Relaxed structures from a DFT study of these cases:
- MoCl5 adsorbed on a full inhibitor layer of aniline (bound by aniline → C6H6N* + H*; 1.4 per nm²) on dried amorphous SiO2, with strained, exposed Si and 1.4 free OH per nm²
- the reaction MoCl5 → MoCl4* + Cl* at a full inhibitor layer of aniline (bound by aniline → C6H6N* + H*; 1.4 per nm²) on dried amorphous SiO2, with strained, exposed Si and 1.4 free OH per nm²
- the reaction [C6H5N]H* + MoCl5 → [C6H5N]MoCl4* + HCl at a full inhibitor layer of aniline (bound by aniline → C6H6N* + H*; 1.4 per nm²) on dried amorphous SiO2, with strained, exposed Si and 1.4 free OH per nm²
- MoCl5 adsorbed on a full inhibitor layer of aniline (bound by aniline → C6H6N* + H*; 1.4 per nm²), less one molecule per cell, on dried amorphous SiO2, with strained, exposed Si and 1.4 free OH per nm²
- the reaction [C6H5N]H* + MoCl5 → [C6H5N]MoCl4* + HCl at a full inhibitor layer of aniline (bound by aniline → C6H6N* + H*; 1.4 per nm²), less one molecule per cell, on dried amorphous SiO2, with strained, exposed Si and 1.4 free OH per nm²
- the reaction MoCl5 → MoCl4* + Cl* at a full inhibitor layer of aniline (bound by aniline → C6H6N* + H*; 1.4 per nm²), less one molecule per cell, on dried amorphous SiO2, with strained, exposed Si and 1.4 free OH per nm²

They can include metastable forms and reference structures, such as a clean host or a free molecule. Learned potentials proposed many of the starting structures, and made any amorphous part.

A slab (C6Cl5H15MoNO58Si29, net moment 2.3 μB), relaxed in r2SCAN+rVV10 with the first 34 atoms held:
115
Lattice="12.0481 0 0 -0.1842 12.0409 0 0 0 27.5" pbc="T T F"
H 6.495 8.504 6
H 1.397 2.37 6.221
H 5.891 4.253 6.189
H 11.44 11.547 6.235
O 0.269 11.591 6.618
O 0.771 2.226 6.933
O 8.161 3.645 7.092
H 10.633 4.226 7.212
Si 6.606 3.958 7.436
Si 6.571 8.685 7.449
Si 0.771 0.764 7.654
O 7.192 10.182 7.743
H 2.94 4.14 7.884
Si 9.444 3.98 8.027
O 5.941 2.668 8.148
O 7.549 7.546 8.092
O 5.076 8.57 8.086
O 2.237 0.405 8.21
O 6.488 5.182 8.481
O 9.145 0.083 8.704
O 11.695 0.874 8.784
O 9.067 5.368 8.81
O 3.884 10.753 8.875
O 9.703 2.679 8.951
Si 7.654 6.183 8.968
Si 7.948 10.878 9
Si 3.326 0.06 9.347
Si 10.2 1.178 9.301
Si 4.285 9.267 9.312
O 8.806 9.659 9.647
O 2.968 8.441 9.835
O 6.863 11.426 10.101
O 5.329 9.28 10.562
O 2.308 11.819 10.685
Si 2.931 4.261 9.356
O 2.957 5.861 9.486
O 4.486 1.147 9.651
Si 5.34 2.519 9.657
O 4.316 3.71 9.995
O 1.715 3.569 10.208
O 7.386 6.385 10.561
Si 2.853 7.019 10.578
O 6.523 2.648 10.778
O 10.326 1.024 10.883
Si 9.238 9.542 11.219
O 1.421 6.811 11.312
O 4.169 7.018 11.55
O 9.082 8.007 11.643
O 9.076 3.169 11.682
O 10.673 10.112 11.654
Si 7.074 11.531 11.68
Si 1.319 3.246 11.771
O 11.757 3.034 11.892
Si 5.024 8.367 11.903
Si 10.377 2.204 11.993
Si 7.612 2.524 11.968
Si 7.777 7.102 11.951
O 7.898 0.917 12.11
O 8.136 10.385 12.052
Si 2.057 0.246 12.193
O 2.091 1.887 12.243
O 6.479 7.951 12.477
O 0.354 11.842 12.549
O 1.718 4.578 12.646
O 5.768 11.464 12.619
Si 1.215 6.134 12.778
O 4.114 9.206 12.92
Si 11.389 10.663 13.017
O 8.213 6.2 13.227
O 2.872 11.564 13.266
O 10.151 1.434 13.374
O 7.165 3.018 13.442
O 11.767 6.132 13.415
O 0.249 9.435 13.558
O 1.995 7.223 13.723
Si 3.56 10.274 13.998
O 10.237 11.167 14.101
Si 9.26 0.314 14.21
Si 6.061 11.662 14.235
H 8.099 9.131 14.264
Si 1.241 8.498 14.447
O 7.683 11.344 14.376
Si 8.551 6.871 14.686
O 8.671 8.475 14.675
O 6.037 1.115 14.805
Si 7.204 2.256 14.897
O 2.46 9.483 14.919
O 4.875 10.745 14.868
Cl 3.55 3.374 15.006
Si 11.549 6.346 15.042
O 8.612 1.476 15.212
O 9.947 6.334 15.275
Cl 0.614 2.038 15.49
O 0.23 7.753 15.493
H 0.082 4.259 15.741
H 7.093 5.29 15.666
N 7.261 6.3 15.719
O 0.232 5.203 15.902
O 6.897 3.376 16.011
H 5 5.195 16.38
C 6.252 6.954 16.361
H 7.258 8.862 16.549
Mo 2.619 2.295 16.744
H 6.254 3.135 16.709
C 5.066 6.237 16.665
C 6.343 8.317 16.738
Cl 2.787 0.061 16.929
C 4.004 6.866 17.272
C 5.276 8.924 17.364
H 3.093 6.312 17.468
C 4.098 8.216 17.625
H 5.347 9.966 17.65
Cl 4.656 2.547 17.974
H 3.264 8.715 18.101
Cl 1.519 3.355 18.372

A slab (C6Cl5H15MoNO58Si29, net moment 1 μB), relaxed in r2SCAN+rVV10 with the first 34 atoms held:
115
Lattice="12.0481 0 0 -0.1842 12.0409 0 0 0 27.5" pbc="T T F"
H 6.495 8.504 6
H 1.397 2.37 6.221
H 5.891 4.253 6.189
H 11.44 11.547 6.235
O 0.269 11.591 6.618
O 0.771 2.226 6.933
O 8.161 3.645 7.092
H 10.633 4.226 7.212
Si 6.606 3.958 7.436
Si 6.571 8.685 7.449
Si 0.771 0.764 7.654
O 7.192 10.182 7.743
H 2.94 4.14 7.884
Si 9.444 3.98 8.027
O 5.941 2.668 8.148
O 7.549 7.546 8.092
O 5.076 8.57 8.086
O 2.237 0.405 8.21
O 6.488 5.182 8.481
O 9.145 0.083 8.704
O 11.695 0.874 8.784
O 9.067 5.368 8.81
O 3.884 10.753 8.875
O 9.703 2.679 8.951
Si 7.654 6.183 8.968
Si 7.948 10.878 9
Si 3.326 0.06 9.347
Si 10.2 1.178 9.301
Si 4.285 9.267 9.312
O 8.806 9.659 9.647
O 2.968 8.441 9.835
O 6.863 11.426 10.101
O 5.329 9.28 10.562
O 2.308 11.819 10.685
Si 2.928 4.255 9.362
O 2.95 5.856 9.495
O 4.485 1.149 9.654
Si 5.345 2.519 9.653
O 4.312 3.705 10.002
O 1.712 3.567 10.224
O 7.39 6.395 10.564
Si 2.857 7.019 10.582
O 6.564 2.674 10.718
O 10.301 1.024 10.895
Si 9.298 9.547 11.189
O 1.431 6.807 11.33
O 4.181 7.014 11.546
O 10.786 10.048 11.493
O 9.109 8.013 11.628
Si 7.126 11.517 11.684
O 9.084 3.133 11.819
Si 1.304 3.228 11.78
O 11.756 2.99 11.917
Si 7.785 7.149 11.932
Si 5.021 8.377 11.9
Si 7.583 2.524 11.97
O 8.242 10.422 12.038
O 7.851 0.93 12.118
Si 10.379 2.136 12.083
Si 2.086 0.243 12.194
O 2.114 1.89 12.27
O 6.484 7.981 12.468
O 0.387 11.829 12.512
O 1.694 4.564 12.673
O 5.859 11.311 12.655
Si 1.208 6.131 12.791
O 4.085 9.186 12.915
Si 11.424 10.614 12.893
O 8.189 6.265 13.245
O 2.914 11.574 13.27
O 6.951 3.062 13.36
O 11.762 6.155 13.436
O 0.326 9.398 13.425
O 10.286 1.37 13.481
H 3.898 4.525 13.666
H 6.145 5.488 13.697
O 2.009 7.191 13.753
O 10.22 11.039 13.885
Si 3.587 10.273 14.002
Si 6.127 11.584 14.264
Si 9.395 0.282 14.434
Si 1.261 8.516 14.407
H 8.282 9.36 14.37
O 7.739 11.309 14.509
C 4.263 5.001 14.567
C 5.517 5.559 14.568
Si 8.567 6.995 14.649
O 8.796 8.572 14.602
O 5.963 1.058 14.705
Si 7.066 2.259 14.797
O 2.463 9.5 14.917
O 4.909 10.676 14.892
O 8.505 1.612 15.024
Si 11.517 6.42 15.046
O 9.916 6.406 15.305
Cl 1.061 1.358 15.432
O 0.214 7.826 15.458
H 2.461 4.615 15.703
C 3.461 5.031 15.714
C 6.03 6.153 15.753
N 7.284 6.657 15.819
O 0.158 5.239 15.903
O 6.729 3.252 16.031
H 5.804 3.334 16.278
H 11.665 4.699 16.49
Cl 10.064 11.992 16.48
H 7.513 7.001 16.747
C 3.95 5.63 16.888
C 5.208 6.18 16.914
Mo 11.939 1.657 17.313
Cl 10.236 3.142 17.387
H 3.325 5.654 17.771
H 5.593 6.637 17.819
Cl 1.413 3.151 18.185
Cl 0.134 0.216 19.014

A slab (C6Cl5H15MoNO58Si29, net moment 1 μB), relaxed in r2SCAN+rVV10 with the first 34 atoms held:
115
Lattice="12.0481 0 0 -0.1842 12.0409 0 0 0 27.5" pbc="T T F"
H 6.495 8.504 6
H 1.397 2.37 6.221
H 5.891 4.253 6.189
H 11.44 11.547 6.235
O 0.269 11.591 6.618
O 0.771 2.226 6.933
O 8.161 3.645 7.092
H 10.633 4.226 7.212
Si 6.606 3.958 7.436
Si 6.571 8.685 7.449
Si 0.771 0.764 7.654
O 7.192 10.182 7.743
H 2.94 4.14 7.884
Si 9.444 3.98 8.027
O 5.941 2.668 8.148
O 7.549 7.546 8.092
O 5.076 8.57 8.086
O 2.237 0.405 8.21
O 6.488 5.182 8.481
O 9.145 0.083 8.704
O 11.695 0.874 8.784
O 9.067 5.368 8.81
O 3.884 10.753 8.875
O 9.703 2.679 8.951
Si 7.654 6.183 8.968
Si 7.948 10.878 9
Si 3.326 0.06 9.347
Si 10.2 1.178 9.301
Si 4.285 9.267 9.312
O 8.806 9.659 9.647
O 2.968 8.441 9.835
O 6.863 11.426 10.101
O 5.329 9.28 10.562
O 2.308 11.819 10.685
Si 2.925 4.254 9.363
O 2.947 5.856 9.498
O 4.487 1.148 9.656
Si 5.344 2.52 9.652
O 4.31 3.704 10.003
O 1.709 3.565 10.225
O 7.391 6.397 10.565
Si 2.857 7.02 10.584
O 6.567 2.683 10.714
O 10.299 1.02 10.894
Si 9.301 9.55 11.189
O 1.434 6.808 11.338
O 4.182 7.016 11.547
O 10.793 10.043 11.49
O 9.109 8.018 11.636
Si 7.126 11.52 11.684
O 9.09 3.129 11.827
Si 1.305 3.224 11.782
O 11.757 2.982 11.922
Si 7.785 7.152 11.932
Si 5.021 8.381 11.902
Si 7.584 2.53 11.966
O 8.249 10.43 12.036
O 7.845 0.937 12.114
Si 10.382 2.125 12.088
Si 2.088 0.241 12.196
O 2.117 1.888 12.271
O 6.484 7.983 12.469
O 0.391 11.823 12.515
O 1.697 4.56 12.674
O 5.862 11.315 12.659
Si 1.214 6.127 12.797
O 4.091 9.189 12.921
Si 11.434 10.602 12.893
O 8.186 6.265 13.246
O 2.917 11.575 13.271
O 6.948 3.073 13.354
O 11.766 6.148 13.442
O 0.341 9.385 13.415
O 10.292 1.343 13.477
H 3.878 4.525 13.695
H 6.122 5.503 13.699
O 2.018 7.181 13.764
O 10.23 11.012 13.891
Si 3.591 10.278 14.008
Si 6.134 11.593 14.268
Si 9.41 0.257 14.443
Si 1.271 8.511 14.411
H 8.269 9.364 14.374
O 7.745 11.296 14.509
C 4.263 4.982 14.596
C 5.51 5.548 14.583
O 8.762 8.569 14.631
O 5.99 1.07 14.712
Si 8.566 6.99 14.65
Si 7.096 2.269 14.782
O 2.47 9.497 14.921
O 4.91 10.693 14.896
O 8.523 1.594 15.023
Si 11.52 6.419 15.05
O 9.917 6.409 15.307
Cl 1.037 1.409 15.479
O 0.214 7.827 15.458
H 2.49 4.552 15.764
C 3.483 4.985 15.761
C 6.042 6.115 15.775
N 7.291 6.619 15.833
O 0.153 5.236 15.909
O 6.787 3.321 15.98
H 11.67 4.719 16.525
Cl 10.055 11.977 16.486
H 7.324 3.157 16.761
H 7.532 6.953 16.761
C 3.986 5.57 16.938
C 5.237 6.124 16.952
Mo 11.897 1.675 17.36
Cl 10.173 3.169 17.428
H 3.374 5.574 17.832
H 5.636 6.576 17.855
Cl 1.337 3.193 18.264
Cl 0.115 0.204 19.035

A slab (C6H15NO58Si29), relaxed in r2SCAN+rVV10 with the first 34 atoms held:
109
Lattice="12.0481 0 0 -0.1842 12.0409 0 0 0 25" pbc="T T F"
H 6.495 8.504 6
H 1.397 2.37 6.221
H 5.891 4.253 6.189
H 11.44 11.547 6.235
O 0.269 11.591 6.618
O 0.771 2.226 6.933
O 8.161 3.645 7.092
H 10.633 4.226 7.212
Si 6.606 3.958 7.436
Si 6.571 8.685 7.449
Si 0.771 0.764 7.654
O 7.192 10.182 7.744
H 2.94 4.14 7.884
Si 9.444 3.98 8.027
O 5.941 2.668 8.148
O 7.549 7.546 8.092
O 5.076 8.57 8.086
O 2.237 0.405 8.21
O 6.488 5.182 8.481
O 9.145 0.083 8.704
O 11.695 0.874 8.784
O 9.067 5.368 8.81
O 3.884 10.753 8.875
O 9.703 2.679 8.951
Si 7.654 6.183 8.968
Si 7.948 10.878 9.001
Si 3.326 0.06 9.347
Si 10.2 1.178 9.301
Si 4.285 9.267 9.312
O 8.806 9.659 9.647
O 2.968 8.441 9.835
O 6.863 11.426 10.101
O 5.329 9.28 10.562
O 2.308 11.819 10.685
Si 2.948 4.263 9.353
O 2.986 5.864 9.464
O 4.486 1.148 9.653
Si 5.35 2.514 9.664
O 4.327 3.709 9.998
O 1.728 3.582 10.213
O 7.408 6.391 10.563
Si 2.849 7.013 10.561
O 6.529 2.639 10.794
O 10.339 1.025 10.88
Si 9.233 9.531 11.219
O 1.4 6.775 11.257
O 4.142 7.018 11.556
O 10.682 10.099 11.627
O 9.084 3.164 11.709
O 9.069 8.011 11.709
Si 7.079 11.532 11.684
Si 1.324 3.257 11.769
O 11.762 3.041 11.893
Si 5.001 8.369 11.899
Si 10.386 2.199 11.994
Si 7.617 2.513 11.993
Si 7.746 7.104 11.974
O 8.147 10.389 12.047
O 7.93 0.91 12.103
Si 2.07 0.252 12.192
O 2.087 1.896 12.258
O 6.45 7.959 12.447
O 0.366 11.842 12.547
O 5.784 11.486 12.638
O 1.714 4.585 12.663
Si 1.206 6.149 12.745
O 4.096 9.231 12.898
Si 11.404 10.651 12.984
O 8.105 6.196 13.269
O 2.886 11.589 13.272
O 10.209 1.404 13.371
O 11.767 6.156 13.398
O 7.179 2.98 13.475
O 0.257 9.426 13.533
O 1.998 7.263 13.643
Si 3.584 10.294 13.996
O 10.252 11.125 14.083
Si 9.283 0.288 14.193
Si 6.094 11.655 14.262
H 5.573 5.055 14.393
Si 1.278 8.517 14.418
H 8.259 9.147 14.354
O 7.718 11.333 14.358
H 3.149 5.144 14.824
Si 8.382 6.836 14.757
O 6.1 1.096 14.87
O 7.974 8.391 14.876
O 2.467 9.517 14.909
O 4.888 10.748 14.878
Si 7.269 2.238 14.955
Si 11.5 6.436 15.003
O 8.688 1.44 15.216
C 5.187 5.615 15.237
O 9.922 6.607 15.191
C 3.824 5.67 15.485
O 0.295 7.761 15.48
H 11.64 4.37 15.875
O 0.028 5.224 15.91
H 7.278 4.215 16.014
N 7.48 6.004 15.971
O 7.025 3.271 16.135
C 6.071 6.212 16.132
C 3.329 6.349 16.592
H 2.265 6.366 16.787
H 7.946 6.128 16.865
C 5.582 6.919 17.226
C 4.214 6.989 17.45
H 6.275 7.398 17.908
H 3.841 7.536 18.308

A slab (C6Cl5H15MoNO58Si29, net moment 1 μB), relaxed in r2SCAN+rVV10 with the first 34 atoms held:
115
Lattice="12.0481 0 0 -0.1842 12.0409 0 0 0 27.5" pbc="T T F"
H 6.495 8.504 6
H 1.397 2.37 6.221
H 5.891 4.253 6.189
H 11.44 11.547 6.235
O 0.269 11.591 6.618
O 0.771 2.226 6.933
O 8.161 3.645 7.092
H 10.633 4.226 7.212
Si 6.606 3.958 7.436
Si 6.571 8.685 7.449
Si 0.771 0.764 7.654
O 7.192 10.182 7.743
H 2.94 4.14 7.884
Si 9.444 3.98 8.027
O 5.941 2.668 8.148
O 7.549 7.546 8.092
O 5.076 8.57 8.086
O 2.237 0.405 8.21
O 6.488 5.182 8.481
O 9.145 0.083 8.704
O 11.695 0.874 8.784
O 9.067 5.368 8.81
O 3.884 10.753 8.875
O 9.703 2.679 8.951
Si 7.654 6.183 8.968
Si 7.948 10.878 9
Si 3.326 0.06 9.347
Si 10.2 1.178 9.301
Si 4.285 9.267 9.312
O 8.806 9.659 9.647
O 2.968 8.441 9.835
O 6.863 11.426 10.101
O 5.329 9.28 10.562
O 2.308 11.819 10.685
Si 2.859 4.245 9.37
O 2.876 5.845 9.518
Si 5.32 2.548 9.649
O 4.492 1.151 9.664
O 4.248 3.696 9.994
O 1.644 3.533 10.238
O 7.456 6.42 10.566
Si 2.848 7.023 10.599
O 6.533 2.818 10.711
O 10.263 1.008 10.902
Si 9.389 9.588 11.153
O 1.444 6.815 11.389
O 10.945 9.956 11.372
O 4.191 7.015 11.53
O 9.123 8.097 11.669
Si 7.207 11.556 11.663
Si 1.269 3.187 11.81
O 9.068 3.134 11.881
Si 7.82 7.181 11.949
Si 5.038 8.373 11.897
Si 7.523 2.618 11.974
O 11.73 2.865 12.043
O 8.517 10.677 11.971
O 7.685 1.027 12.086
Si 10.309 2.076 12.124
Si 2.156 0.233 12.214
O 2.127 1.873 12.288
O 6.503 8 12.427
O 0.462 11.773 12.548
O 1.655 4.526 12.676
O 6.049 11.122 12.682
Si 1.245 6.109 12.844
Si 11.642 10.429 12.768
O 4.117 9.189 12.918
O 8.217 6.306 13.258
O 0.565 9.25 13.273
O 3.01 11.586 13.272
O 6.914 3.21 13.369
O 10.037 1.235 13.498
O 11.816 6.168 13.516
H 3.788 4.734 13.691
H 5.973 5.79 13.661
O 2.13 7.107 13.796
O 10.423 10.718 13.828
Si 3.69 10.284 14.022
Si 6.245 11.578 14.247
H 9.261 9.201 14.259
Si 1.432 8.458 14.412
O 8.441 8.724 14.434
Si 9.481 11.952 14.386
O 5.968 1.071 14.461
O 7.881 11.564 14.528
C 4.172 5.165 14.607
C 5.408 5.784 14.578
Si 8.48 7.119 14.667
Si 6.684 2.468 14.788
O 2.564 9.509 14.931
O 5.019 10.702 14.897
Si 11.511 6.524 15.102
O 9.932 6.751 15.271
O 0.334 7.875 15.465
O 8.047 2.241 15.701
H 2.467 4.584 15.804
C 3.439 5.06 15.789
C 5.974 6.288 15.756
N 7.27 6.769 15.812
O 5.946 3.251 15.997
H 5.084 3.706 16.033
O -0.063 5.317 16.064
Cl 10.383 0.187 16.257
H 11.289 4.826 16.516
H 7.546 6.996 16.759
C 3.964 5.634 16.947
C 5.211 6.238 16.934
Cl 8.892 4.531 17.435
Mo 7.668 2.527 17.524
Cl 6.545 0.48 17.599
H 3.405 5.588 17.874
H 5.627 6.643 17.85
Cl 9.188 1.741 18.968
Cl 6.192 3.453 18.958

A slab (C6H15NO58Si29), relaxed in r2SCAN+rVV10 with the first 34 atoms held:
109
Lattice="12.0481 0 0 -0.1842 12.0409 0 0 0 25" pbc="T T F"
H 6.495 8.504 6
H 1.397 2.37 6.221
H 5.891 4.253 6.189
H 11.44 11.547 6.235
O 0.269 11.591 6.618
O 0.771 2.226 6.933
O 8.161 3.645 7.092
H 10.633 4.226 7.212
Si 6.606 3.958 7.436
Si 6.571 8.685 7.449
Si 0.771 0.764 7.654
O 7.192 10.182 7.744
H 2.94 4.14 7.884
Si 9.444 3.98 8.027
O 5.941 2.668 8.148
O 7.549 7.546 8.092
O 5.076 8.57 8.086
O 2.237 0.405 8.21
O 6.488 5.182 8.481
O 9.145 0.083 8.704
O 11.695 0.874 8.784
O 9.067 5.368 8.81
O 3.884 10.753 8.875
O 9.703 2.679 8.951
Si 7.654 6.183 8.968
Si 7.948 10.878 9.001
Si 3.326 0.06 9.347
Si 10.2 1.178 9.301
Si 4.285 9.267 9.312
O 8.806 9.659 9.647
O 2.968 8.441 9.835
O 6.863 11.426 10.101
O 5.329 9.28 10.562
O 2.308 11.819 10.685
Si 2.943 4.262 9.357
O 2.962 5.861 9.484
O 4.483 1.15 9.653
Si 5.346 2.516 9.661
O 4.328 3.713 9.998
O 1.732 3.561 10.216
O 7.375 6.361 10.561
Si 2.857 7.017 10.581
O 6.52 2.628 10.798
O 10.331 1.021 10.883
Si 9.253 9.525 11.211
O 1.427 6.782 11.315
O 4.176 7.015 11.544
O 9.104 7.975 11.558
O 9.074 3.16 11.688
O 10.69 10.093 11.655
Si 7.087 11.514 11.681
Si 1.324 3.242 11.773
O 11.761 3.032 11.888
Si 7.791 7.108 11.931
Si 5.035 8.36 11.902
Si 10.38 2.203 11.99
Si 7.616 2.504 11.984
O 8.159 10.377 12.044
O 7.92 0.899 12.121
Si 2.07 0.233 12.198
O 2.084 1.879 12.271
O 6.503 7.974 12.446
O 5.788 11.455 12.632
O 0.373 11.82 12.566
O 1.715 4.562 12.668
Si 1.227 6.129 12.795
O 4.128 9.199 12.923
Si 11.403 10.635 13.019
O 8.225 6.244 13.23
O 2.893 11.557 13.268
O 10.173 1.44 13.381
O 7.188 2.98 13.471
O 11.79 6.119 13.462
O 0.255 9.416 13.583
O 2.012 7.242 13.702
H 4.052 4.222 13.815
H 6.247 5.28 13.799
Si 3.582 10.262 14.003
O 10.271 11.173 14.107
Si 9.282 0.296 14.198
Si 6.086 11.642 14.249
H 8.348 9.312 14.317
O 8.98 8.586 14.389
O 7.712 11.319 14.375
Si 1.267 8.49 14.461
C 4.314 4.903 14.617
C 5.555 5.518 14.589
Si 8.557 7.036 14.635
O 6.086 1.092 14.841
Si 7.257 2.231 14.928
O 2.471 9.495 14.93
O 4.891 10.735 14.884
Si 11.506 6.377 15.071
O 8.663 1.431 15.241
O 9.91 6.413 15.284
O 0.281 7.728 15.522
C 5.945 6.368 15.626
H 2.449 4.66 15.67
C 3.419 5.138 15.652
N 7.225 6.939 15.693
O 0.056 5.172 15.98
O 7.011 3.347 16.052
H 11.556 4.389 16.063
H 7.341 7.486 16.536
C 3.781 6.023 16.661
C 5.029 6.632 16.651
H 7.057 3.103 16.977
H 3.088 6.24 17.466
H 5.308 7.31 17.452

A slab (C6Cl5H15MoNO58Si29, net moment 1 μB), relaxed in r2SCAN+rVV10 with the first 34 atoms held:
115
Lattice="12.0481 0 0 -0.1842 12.0409 0 0 0 27.5" pbc="T T F"
H 6.495 8.504 6
H 1.397 2.37 6.221
H 5.891 4.253 6.189
H 11.44 11.547 6.235
O 0.269 11.591 6.618
O 0.771 2.226 6.933
O 8.161 3.645 7.092
H 10.633 4.226 7.212
Si 6.606 3.958 7.436
Si 6.571 8.685 7.449
Si 0.771 0.764 7.654
O 7.192 10.182 7.743
H 2.94 4.14 7.884
Si 9.444 3.98 8.027
O 5.941 2.668 8.148
O 7.549 7.546 8.092
O 5.076 8.57 8.086
O 2.237 0.405 8.21
O 6.488 5.182 8.481
O 9.145 0.083 8.704
O 11.695 0.874 8.784
O 9.067 5.368 8.81
O 3.884 10.753 8.875
O 9.703 2.679 8.951
Si 7.654 6.183 8.968
Si 7.948 10.878 9
Si 3.326 0.06 9.347
Si 10.2 1.178 9.301
Si 4.285 9.267 9.312
O 8.806 9.659 9.647
O 2.968 8.441 9.835
O 6.863 11.426 10.101
O 5.329 9.28 10.562
O 2.308 11.819 10.685
Si 2.939 4.26 9.353
O 2.966 5.862 9.466
O 4.483 1.15 9.652
Si 5.344 2.517 9.659
O 4.319 3.71 9.995
O 1.721 3.575 10.212
O 7.391 6.355 10.569
Si 2.849 7.013 10.561
O 6.526 2.649 10.777
O 10.334 1.035 10.883
Si 9.24 9.535 11.22
O 1.403 6.784 11.272
O 4.152 7.011 11.547
O 9.087 7.983 11.594
O 9.072 3.172 11.703
O 10.681 10.097 11.662
Si 7.084 11.527 11.683
Si 1.32 3.25 11.77
O 11.757 3.051 11.893
Si 7.777 7.106 11.946
Si 5.019 8.357 11.896
Si 10.377 2.212 11.996
Si 7.603 2.524 11.982
O 8.159 10.397 12.042
O 7.902 0.921 12.111
Si 2.067 0.244 12.194
O 2.08 1.888 12.259
O 6.464 7.918 12.458
O 5.792 11.434 12.634
O 0.37 11.829 12.567
O 1.735 4.58 12.655
Si 1.227 6.139 12.751
O 4.111 9.202 12.908
Si 11.387 10.66 13.023
O 8.225 6.226 13.264
O 2.897 11.575 13.258
O 10.187 1.429 13.376
O 7.139 3.024 13.447
O 11.798 6.131 13.447
O 0.232 9.424 13.579
O 2.011 7.256 13.656
Si 3.597 10.286 13.986
O 10.257 11.175 14.126
Si 9.268 0.328 14.216
O 8.702 8.54 14.3
Si 6.093 11.645 14.255
Si 1.285 8.522 14.423
O 7.719 11.365 14.383
H 6.068 5.265 14.56
Si 8.662 6.972 14.635
O 6.038 1.113 14.76
H 3.611 5.159 14.792
Si 7.197 2.25 14.91
O 2.478 9.515 14.904
O 4.896 10.728 14.875
H 8.779 9.2 15.002
Si 11.643 6.353 15.067
O 8.632 1.506 15.203
C 5.555 5.888 15.28
C 4.182 5.828 15.423
O 10.034 6.457 15.358
O 0.345 7.74 15.509
O 0.219 5.049 15.776
O 6.81 3.292 16.056
C 6.299 6.716 16.136
N 7.702 6.665 16.062
C 3.54 6.605 16.384
H 2.466 6.537 16.502
H 7.473 3.533 16.724
H 0.03 4.903 16.709
C 5.649 7.54 17.065
C 4.272 7.481 17.179
Cl 8.975 9.092 17.478
Mo 8.856 6.676 17.604
H 6.223 8.228 17.671
Cl 6.49 11.55 17.742
Cl 9.08 4.342 17.818
H 7.389 10.614 17.753
H 3.768 8.125 17.89
Cl 11.07 6.818 18.213
Cl 7.806 6.791 19.568

A slab (C6Cl4H14MoNO58Si29, net moment 1 μB), relaxed in r2SCAN+rVV10 with the first 34 atoms held:
113
Lattice="12.0481 0 0 -0.1842 12.0409 0 0 0 27.5" pbc="T T F"
H 6.495 8.504 6
H 1.397 2.37 6.221
H 5.891 4.253 6.189
H 11.44 11.547 6.235
O 0.269 11.591 6.618
O 0.771 2.226 6.933
O 8.161 3.645 7.092
H 10.633 4.226 7.212
Si 6.606 3.958 7.436
Si 6.571 8.685 7.449
Si 0.771 0.764 7.654
O 7.192 10.182 7.743
H 2.94 4.14 7.884
Si 9.444 3.98 8.027
O 5.941 2.668 8.148
O 7.549 7.546 8.092
O 5.076 8.57 8.086
O 2.237 0.405 8.21
O 6.488 5.182 8.481
O 9.145 0.083 8.704
O 11.695 0.874 8.784
O 9.067 5.368 8.81
O 3.884 10.753 8.875
O 9.703 2.679 8.951
Si 7.654 6.183 8.968
Si 7.948 10.878 9
Si 3.326 0.06 9.347
Si 10.2 1.178 9.301
Si 4.285 9.267 9.312
O 8.806 9.659 9.647
O 2.968 8.441 9.835
O 6.863 11.426 10.101
O 5.329 9.28 10.562
O 2.308 11.819 10.685
Si 2.934 4.262 9.354
O 2.952 5.862 9.472
O 4.483 1.152 9.654
Si 5.344 2.522 9.662
O 4.318 3.715 9.993
O 1.721 3.571 10.217
O 7.394 6.357 10.566
Si 2.838 7.016 10.567
O 6.519 2.662 10.792
O 10.335 1.032 10.882
Si 9.244 9.539 11.222
O 1.395 6.785 11.285
O 4.142 7.013 11.549
O 9.086 7.991 11.604
O 9.075 3.173 11.707
O 10.689 10.088 11.672
Si 7.089 11.534 11.68
Si 1.319 3.249 11.775
O 11.757 3.044 11.899
Si 7.775 7.11 11.941
Si 5.014 8.356 11.894
Si 10.377 2.206 11.997
Si 7.606 2.526 11.989
O 8.166 10.408 12.041
O 7.906 0.926 12.097
Si 2.075 0.241 12.198
O 2.081 1.886 12.265
O 6.458 7.914 12.446
O 5.796 11.456 12.635
O 0.383 11.815 12.575
O 1.727 4.579 12.663
Si 1.227 6.142 12.77
O 4.124 9.212 12.911
Si 11.403 10.642 13.033
O 8.22 6.225 13.253
O 2.911 11.579 13.263
O 10.187 1.412 13.37
O 7.167 3.003 13.472
O 11.809 6.141 13.484
O 0.247 9.408 13.594
O 2.034 7.256 13.658
Si 3.61 10.29 13.993
O 10.278 11.159 14.139
Si 9.294 0.308 14.227
H 6.167 5.182 14.331
O 8.496 8.562 14.325
Si 6.106 11.655 14.251
Si 1.31 8.511 14.439
O 7.729 11.362 14.381
H 3.738 4.801 14.458
Si 8.58 6.991 14.637
O 6.076 1.107 14.815
Si 7.246 2.24 14.941
O 2.499 9.514 14.914
O 4.913 10.738 14.881
H 8.492 9.223 15.03
C 5.575 5.679 15.087
Si 11.596 6.389 15.098
O 8.675 1.479 15.231
C 4.215 5.459 15.174
O 9.993 6.599 15.335
O 0.389 7.725 15.534
O 0.041 5.088 15.902
C 6.209 6.488 16.046
N 7.612 6.574 16.03
O 6.906 3.274 16.108
C 3.466 6.052 16.189
H 2.408 5.842 16.275
H 11.505 4.722 16.579
H 7.621 3.551 16.706
C 5.445 7.143 17.022
C 4.08 6.919 17.086
Mo 8.697 6.728 17.618
Cl 8.369 9.081 17.582
Cl 9.294 4.402 17.701
H 5.919 7.83 17.709
H 3.494 7.42 17.846
Cl 10.851 7.165 18.216
Cl 7.633 6.545 19.567
